Computed properties of Ag4AlGa3Se8 (P1)

This crystal was derived from AgAlS2 (Pna21; itself a constructed crystal) by replacing S by Se, then replacing 75% of the Al by Ga in an ordered pattern.

Method
The geometry is from HSE06 (our DFT code, 420 eV cutoff). Single-point runs followed with r2SCAN+SOC (our DFT code). Values from r2SCAN (our DFT code) follow a separate relaxation.

Computing times, on virtual CPUs of a shared AMD EPYC server
Method | k-points | One run
HSE06 (our DFT code) | 4×3×4 | 5.9 min on 6 CPUs
r2SCAN (our DFT code) | 4×3×4 | 2.1 min on 2 CPUs
MS-B86bl (VASP) | 4×3×4 | not given
r2SCAN+SOC (our DFT code) | 4×3×4 | 3 min on 6 CPUs
r2SCANh (VASP) | 2×2×2 | not given
One run is the wall time to compute the 16-atom cell from scratch, at fixed geometry with those k-points, plus any analysis of its bands, orbitals and charges, which differs between methods.

Structure
The crystal is triclinic, P1 (No. 1), with a = 6.799 Å, b = 7.008 Å, c = 8.438 Å, α = 89.9°, β = 90.0°, γ = 89.9°. Its sites are Ga (0.992, 0.931, 0.626), (0.492, 0.069, 0.373), (0.492, 0.570, 0.127); Al (0.992, 0.431, 0.874); Se (0.350, 0.939, 0.612), (0.850, 0.059, 0.387), (0.849, 0.557, 0.111), (0.345, 0.442, 0.890), (0.388, 0.902, 0.137), (0.888, 0.102, 0.860), (0.889, 0.599, 0.640), (0.387, 0.401, 0.363); Ag (0.998, 0.908, 0.122), (0.498, 0.093, 0.875), (0.499, 0.589, 0.625), (0.998, 0.409, 0.378).

Properties
Band gap (eV): HSE06 gives 1.72, r2SCAN gives 1.17, r2SCAN+SOC gives 1.12
Formation energy (eV/atom): HSE06 gives −0.624, r2SCAN gives −0.588
Volume per atom (Å³): HSE06 gives 25.13, r2SCAN gives 24.89
Harmonic-mean electron mass (m_e): HSE06 gives 0.134, r2SCAN gives 0.120, r2SCAN+SOC gives 0.119

In HSE06 the gap is direct. LDA in the program VASP disagrees on the band gap, giving 0.49 eV. PBEsol in our DFT code disagrees on the band gap, giving 0.56 eV.

Stability
At 0 K, the machine-learned potential PET-OMAD-S finds no imaginary vibration in a supercell of 64 atoms.